Relaxed structures: Ag2Ga with In on 1 of 9 Ga sites

The cell and atoms relaxed within their starting symmetry. The learned potential PET-MAD chose the sites of any additives.

The crystal (Ag18Ga8In), relaxed in r2SCAN:
{"group": "R3", "cell": {"a": 13.535, "c": 8.683}, "sites": [["Ag", "9b", 0.0942, 0.5326, 0.0009], ["Ag", "9b", 0.1002, 0.2306, 0.6664], ["Ag", "9b", 0.1004, 0.2302, 0.0015], ["Ag", "9b", 0.2093, 0.7603, 0.8325], ["Ag", "9b", 0.2107, 0.7584, 0.1672], ["Ag", "9b", 0.212, 0.7577, 0.5009], ["Ga", "3a", 0, 0, 0.672], ["Ga", "3a", 0, 0, 0.9896], ["Ga", "9b", 0.0004, 0.3343, 0.5009], ["Ga", "9b", 0.0015, 0.6674, 0.666], ["In", "3a", 0, 0, 0.3295]]}
